Relaxed structures: P4mm BaTiO3(110) on I-42d CuInS2(101)

3 cells of BaTiO3(110) on 2 of CuInS2(101), with [1-10] along [010]; the film is strained by +2.3% and −2.2% in the plane and +0.4% along its normal. The learned potential PET-MAD placed the film on the substrate, for up to three pairs of terminations. DFT then relaxed up to 6 Å on each side of the interface, with the rest of the substrate held and the rest of the film rigid, and the same atoms of each slab alone.

The interface (21 Ba, 20 Cu, 20 In, 63 O, 40 S and 21 Ti atoms), relaxed in r2SCAN+rVV10:
185
Lattice="5.4971 0 0 0 12.3887 0 0 0 57.6" pbc="T T F"
S 1.465 2.058 6.716
S 4.213 8.253 6.716
Cu 5.491 0.662 7.353
Cu 2.743 6.857 7.353
Cu 0.31 3.42 8.004
Cu 3.058 9.614 8.004
S 1.242 5.568 8.183
S 3.99 11.762 8.183
In 2.645 1.441 8.764
In 5.393 7.635 8.764
S 4.224 3.237 9.548
S 1.476 9.432 9.548
In 2.75 5.154 10.132
In 0.001 11.348 10.132
S 1.394 0.859 10.872
S 4.143 7.053 10.872
Cu 0.013 2.629 11.354
Cu 2.761 8.823 11.354
S 1.215 4.486 11.966
S 3.963 10.68 11.966
Cu 2.748 0.145 12.582
Cu 0 6.339 12.582
S 4.123 1.927 13.055
S 1.374 8.122 13.055
In 2.748 3.852 13.813
In 0 10.046 13.813
S 4.282 5.705 14.429
S 1.534 11.899 14.429
In 0 1.364 15.045
In 2.748 7.559 15.045
S 1.374 3.289 15.804
S 4.123 9.483 15.804
Cu 0 5.071 16.277
Cu 2.748 11.266 16.277
S 3.963 0.73 16.892
S 1.215 6.925 16.892
Cu 2.748 2.584 17.508
Cu 0 8.778 17.508
S 4.123 4.367 17.981
S 1.374 10.561 17.981
In 0 0.097 18.74
In 2.748 6.291 18.74
S 1.534 1.95 19.355
S 4.282 8.144 19.355
In 0 3.803 19.971
In 2.748 9.998 19.971
S 1.374 5.728 20.73
S 4.123 11.922 20.73
Cu 2.748 1.316 21.203
Cu 0 7.51 21.203
S 3.963 3.17 21.819
S 1.215 9.364 21.819
Cu 2.748 5.023 22.434
Cu 0 11.217 22.434
S 1.374 0.611 22.907
S 4.123 6.806 22.907
In 0 2.536 23.666
In 2.748 8.73 23.666
S 1.534 4.389 24.282
S 4.282 10.584 24.282
In 2.748 0.048 24.898
In 0 6.243 24.898
S 4.092 2.004 25.617
S 1.405 8.153 25.691
Cu 2.821 4.01 26.107
Cu 0.016 9.943 26.139
S 1.224 11.839 26.718
S 4.164 5.633 26.908
Cu 0.091 1.329 27.372
Cu 2.796 7.377 27.417
S 1.256 3.277 27.772
S 4.073 9.296 27.819
In 3.644 2.97 28.368
In 2.824 11.333 28.579
S 4.318 0.778 29.221
S 1.79 7.089 29.535
In 0.844 4.838 29.696
In 0.001 8.8 29.754
S 4.069 4.276 30.4
S 1.196 10.916 30.351
O 4.535 8.067 31.447
O 1.388 3.852 31.508
O 4.093 11.833 31.79
Ba 2.845 1.592 32.306
Ba 2.805 5.773 32.713
Ba 2.843 9.806 32.707
O 0.08 1.728 32.785
Ti 0.182 3.548 32.874
O 0.079 5.911 32.88
Ti 5.423 11.765 32.905
Ti 5.455 7.737 33.008
O 0.156 9.931 33.05
O 4.088 3.761 34.05
O 1.538 7.839 34.14
O 1.675 12.071 34.06
O 1.387 3.714 34.254
O 4.188 7.849 34.273
O 4.375 11.957 34.417
Ba 0.103 1.562 35.61
O 2.864 1.738 35.6
Ti 2.832 3.53 35.587
Ba 0.056 5.666 35.632
O 2.811 5.866 35.608
O 2.808 9.98 35.593
Ti 2.778 11.827 35.556
Ti 2.753 7.686 35.653
Ba 0.058 9.857 35.686
O 1.479 3.724 37.015
O 4.227 3.725 36.985
O 1.444 7.847 37.005
O 4.196 7.842 37.039
O 1.458 11.996 36.968
O 4.206 11.984 37.091
Ba 2.813 1.57 38.429
O 0.103 1.726 38.434
Ti 0.02 3.558 38.425
Ba 2.813 5.699 38.429
O 0.103 5.856 38.434
Ti 0.02 7.688 38.425
Ba 2.813 9.829 38.429
O 0.103 9.985 38.434
Ti 0.02 11.818 38.425
O 4.235 3.725 39.839
O 4.235 7.855 39.839
O 4.235 11.985 39.839
O 1.487 3.725 39.857
O 1.487 7.854 39.857
O 1.487 11.984 39.857
Ti 2.768 3.558 41.248
Ti 2.768 7.688 41.248
Ti 2.768 11.818 41.248
Ba 0.064 1.57 41.251
O 2.852 1.726 41.256
Ba 0.064 5.699 41.251
O 2.852 5.856 41.256
Ba 0.064 9.829 41.251
O 2.852 9.985 41.256
O 1.486 3.725 42.661
O 4.236 3.725 42.679
O 1.486 7.855 42.661
O 4.236 7.854 42.679
O 1.486 11.985 42.661
O 4.236 11.984 42.679
Ba 2.813 1.57 44.074
O 0.103 1.726 44.079
Ti 0.02 3.558 44.07
Ba 2.813 5.699 44.074
O 0.103 5.856 44.079
Ti 0.02 7.688 44.07
Ba 2.813 9.829 44.074
O 0.103 9.985 44.079
Ti 0.02 11.818 44.07
O 1.487 3.725 45.502
O 4.235 3.725 45.483
O 1.487 7.854 45.502
O 4.235 7.855 45.483
O 1.487 11.984 45.502
O 4.235 11.985 45.483
Ba 0.084 1.567 46.864
O 2.839 1.728 46.92
Ti 2.764 3.553 46.916
Ba 0.084 5.697 46.864
O 2.839 5.857 46.92
Ti 2.764 7.682 46.916
Ba 0.084 9.827 46.864
O 2.839 9.987 46.92
Ti 2.764 11.812 46.916
O 4.306 3.708 48.182
O 4.306 7.838 48.182
O 4.306 11.968 48.182
O 1.633 3.758 48.42
O 1.633 7.887 48.42
O 1.633 12.017 48.42
Ti 5.426 3.579 49.589
Ti 5.426 7.709 49.589
Ti 5.426 11.838 49.589
O 0.211 1.713 49.667
O 0.211 5.843 49.667
O 0.211 9.973 49.667
Ba 2.896 1.589 49.908
Ba 2.896 5.719 49.908
Ba 2.896 9.848 49.908
O 4.243 3.726 50.877
O 4.243 7.856 50.877
O 4.243 11.986 50.877

The strained slab of P4mm BaTiO3(110) alone (21 Ba, 63 O and 21 Ti atoms), relaxed in r2SCAN+rVV10:
105
Lattice="5.4971 0 0 0 12.3887 0 0 0 33.6" pbc="T T F"
O 1.453 3.743 7.192
O 4.163 7.87 7.189
O 4.164 12.006 7.202
Ba 2.842 1.63 8.182
Ba 2.791 5.74 8.181
Ba 2.841 9.879 8.153
O 0.072 1.71 8.412
O 0.057 5.848 8.413
O 0.171 10.003 8.39
Ti 0.264 3.599 8.466
Ti 5.355 7.726 8.459
Ti 5.375 11.879 8.46
O 4.023 3.763 9.588
O 1.595 7.857 9.605
O 1.618 12.066 9.616
O 1.351 3.727 9.905
O 4.268 7.893 9.892
O 4.294 11.959 9.904
O 2.849 1.75 11.136
O 2.808 5.871 11.128
Ti 2.731 7.697 11.13
O 2.792 10 11.123
Ti 2.746 11.825 11.133
Ba 0.085 1.586 11.183
Ti 2.841 3.569 11.152
Ba 0.043 5.721 11.18
Ba 0.053 9.851 11.181
O 4.223 3.742 12.526
O 1.434 7.868 12.514
O 1.441 12.008 12.515
O 1.475 3.737 12.593
O 4.188 7.867 12.604
O 4.191 11.991 12.606
Ba 2.802 1.586 13.971
O 0.093 1.743 13.976
Ti 0.01 3.575 13.967
Ba 2.802 5.716 13.971
O 0.093 5.872 13.976
Ti 0.01 7.704 13.967
Ba 2.802 9.845 13.971
O 0.093 10.002 13.976
Ti 0.01 11.834 13.967
O 1.477 3.741 15.399
O 4.225 3.742 15.38
O 1.477 7.87 15.399
O 4.225 7.871 15.38
O 1.477 12 15.399
O 4.225 12.001 15.38
Ba 0.054 1.586 16.793
O 2.841 1.743 16.798
Ti 2.758 3.575 16.79
Ba 0.054 5.716 16.793
O 2.841 5.872 16.798
Ti 2.758 7.704 16.79
Ba 0.054 9.845 16.793
O 2.841 10.002 16.798
Ti 2.758 11.834 16.79
O 1.476 3.742 18.203
O 4.226 3.741 18.221
O 1.476 7.871 18.203
O 4.226 7.87 18.221
O 1.476 12.001 18.203
O 4.226 12 18.221
Ba 2.802 1.586 19.615
O 0.093 1.743 19.62
Ti 0.01 3.575 19.612
Ba 2.802 5.716 19.615
O 0.093 5.872 19.62
Ti 0.01 7.704 19.612
Ba 2.802 9.845 19.615
O 0.093 10.002 19.62
Ti 0.01 11.834 19.612
O 1.477 3.741 21.044
O 4.225 3.742 21.025
O 1.477 7.87 21.044
O 4.225 7.871 21.025
O 1.477 12 21.044
O 4.225 12.001 21.025
Ba 0.073 1.584 22.405
Ba 0.073 5.713 22.405
Ba 0.073 9.843 22.405
O 2.829 1.744 22.462
Ti 2.754 3.569 22.458
O 2.829 5.873 22.462
Ti 2.754 7.699 22.458
O 2.829 10.003 22.462
Ti 2.754 11.828 22.458
O 4.296 3.725 23.724
O 4.296 7.854 23.724
O 4.296 11.984 23.724
O 1.623 3.774 23.962
O 1.623 7.904 23.962
O 1.623 12.033 23.962
Ti 5.415 3.595 25.131
Ti 5.415 7.725 25.131
Ti 5.415 11.854 25.131
O 0.201 1.73 25.209
O 0.201 5.859 25.209
O 0.201 9.989 25.209
Ba 2.886 1.606 25.449
Ba 2.886 5.735 25.449
Ba 2.886 9.865 25.449
O 4.233 3.743 26.419
O 4.233 7.872 26.419
O 4.233 12.002 26.419

The interface (21 Ba, 20 Cu, 20 In, 63 O, 40 S and 21 Ti atoms), relaxed in r2SCAN+rVV10:
185
Lattice="5.4971 0 0 0 12.3887 0 0 0 57.6" pbc="T T F"
S 1.353 5.666 6.684
S 4.101 11.86 6.684
S 4.359 3.288 7.884
S 1.611 9.483 7.884
In 3.139 1.217 7.968
In 0.39 7.411 7.968
In 2.766 5.019 8.549
In 0.017 11.214 8.549
S 1.266 0.827 9.466
S 4.014 7.021 9.466
Cu 5.394 2.672 9.824
Cu 2.646 8.867 9.824
S 1.237 4.461 10.468
S 3.985 10.655 10.468
Cu 2.767 0.115 11.07
Cu 0.018 6.309 11.07
S 4.109 1.922 11.58
S 1.361 8.117 11.58
In 2.748 3.852 12.328
In 0 10.046 12.328
S 4.282 5.705 12.944
S 1.534 11.899 12.944
In 0 1.364 13.559
In 2.748 7.559 13.559
S 1.374 3.289 14.318
S 4.123 9.483 14.318
Cu 0 5.071 14.791
Cu 2.748 11.266 14.791
S 3.963 0.73 15.407
S 1.215 6.925 15.407
Cu 2.748 2.584 16.022
Cu 0 8.778 16.022
S 4.123 4.367 16.495
S 1.374 10.561 16.495
In 0 0.097 17.254
In 2.748 6.291 17.254
S 1.534 1.95 17.87
S 4.282 8.144 17.87
In 0 3.803 18.485
In 2.748 9.998 18.485
S 1.374 5.728 19.244
S 4.123 11.922 19.244
Cu 2.748 1.316 19.717
Cu 0 7.51 19.717
S 3.963 3.17 20.333
S 1.215 9.364 20.333
Cu 2.748 5.023 20.949
Cu 0 11.217 20.949
S 1.374 0.611 21.422
S 4.123 6.806 21.422
In 0 2.536 22.18
In 2.748 8.73 22.18
S 1.534 4.389 22.796
S 4.282 10.584 22.796
In 2.748 0.048 23.412
In 0 6.243 23.412
S 4.123 1.972 24.171
S 1.374 8.167 24.171
Cu 2.748 3.755 24.643
Cu 0 9.95 24.643
S 3.963 5.609 25.259
S 1.215 11.803 25.259
Cu 0.037 1.281 25.852
Cu 2.759 7.466 25.864
S 1.378 3.071 26.337
S 4.104 9.262 26.336
In 5.482 4.955 27.121
In 2.727 11.186 27.125
S 4.288 0.64 27.681
S 1.483 6.862 27.678
In 2.724 2.453 28.342
In 5.479 8.765 28.337
S 1.29 10.73 29.079
S 4.072 4.458 29.155
Cu 3.08 6.539 29.171
Cu 4.915 0.547 29.786
Cu 2.432 9.09 29.974
S 1.324 1.707 30.152
Cu 0.303 3.73 30.299
S 4.291 8.036 30.346
O 4.256 0.49 31.581
O 1.3 4.686 31.667
O 1.464 8.783 31.723
Ba 2.78 10.982 32.605
Ba 2.742 2.684 32.699
Ba 2.731 6.78 32.748
Ti 0.173 8.939 32.923
O 0.009 10.774 32.904
Ti 5.369 0.742 32.974
O 5.456 2.599 32.974
Ti 0.144 4.835 33.047
O 5.435 6.664 33.02
O 1.51 0.531 34.08
O 3.964 8.821 34.146
O 3.973 4.63 34.169
O 4.184 0.548 34.34
O 1.309 4.682 34.412
O 1.272 8.788 34.405
Ti 2.808 9.003 35.62
O 2.741 10.835 35.639
Ti 2.738 0.701 35.665
O 2.723 2.519 35.652
Ba 5.484 2.692 35.709
Ti 2.812 4.852 35.68
O 2.761 6.666 35.661
Ba 0.006 6.859 35.72
Ba 0.013 10.944 35.661
O 1.332 0.551 37.037
O 4.109 8.821 37.033
O 4.086 0.551 37.083
O 1.371 4.678 37.121
O 4.123 4.66 37.05
O 1.362 8.817 37.125
Ti 0.051 0.715 38.481
O 5.465 2.547 38.49
Ba 2.755 2.704 38.485
Ti 0.051 4.845 38.481
O 5.465 6.677 38.49
Ba 2.755 6.833 38.485
Ti 0.051 8.974 38.481
O 5.465 10.806 38.49
Ba 2.755 10.963 38.485
O 1.333 0.548 39.894
O 4.081 0.549 39.913
O 1.333 4.678 39.894
O 4.081 4.678 39.913
O 1.333 8.807 39.894
O 4.081 8.808 39.913
Ti 2.8 0.715 41.304
O 2.717 2.547 41.312
Ba 0.007 2.704 41.307
Ti 2.8 4.845 41.304
O 2.717 6.677 41.312
Ba 0.007 6.833 41.307
Ti 2.8 8.974 41.304
O 2.717 10.806 41.312
Ba 0.007 10.963 41.307
O 1.332 0.549 42.735
O 4.082 0.548 42.717
O 1.332 4.678 42.735
O 4.082 4.678 42.717
O 1.332 8.808 42.735
O 4.082 8.807 42.717
Ti 0.051 0.715 44.126
O 5.465 2.547 44.134
Ba 2.755 2.704 44.129
Ti 0.051 4.845 44.126
O 5.465 6.677 44.134
Ba 2.755 6.833 44.129
Ti 0.051 8.974 44.126
O 5.465 10.806 44.134
Ba 2.755 10.963 44.129
O 1.333 0.548 45.539
O 1.333 4.678 45.539
O 1.333 8.807 45.539
O 4.081 0.549 45.558
O 4.081 4.678 45.558
O 4.081 8.808 45.558
Ba 5.484 2.706 46.919
Ba 5.484 6.836 46.919
Ba 5.484 10.965 46.919
Ti 2.804 0.721 46.972
O 2.729 2.546 46.976
Ti 2.804 4.851 46.972
O 2.729 6.676 46.976
Ti 2.804 8.98 46.972
O 2.729 10.805 46.976
O 1.262 0.565 48.238
O 1.262 4.695 48.238
O 1.262 8.824 48.238
O 3.935 0.516 48.476
O 3.935 4.646 48.476
O 3.935 8.775 48.476
Ti 0.142 0.695 49.645
Ti 0.142 4.824 49.645
Ti 0.142 8.954 49.645
O 5.357 2.56 49.723
O 5.357 6.69 49.723
O 5.357 10.819 49.723
Ba 2.672 2.684 49.963
Ba 2.672 6.814 49.963
Ba 2.672 10.943 49.963
O 1.325 0.547 50.933
O 1.325 4.677 50.933
O 1.325 8.806 50.933
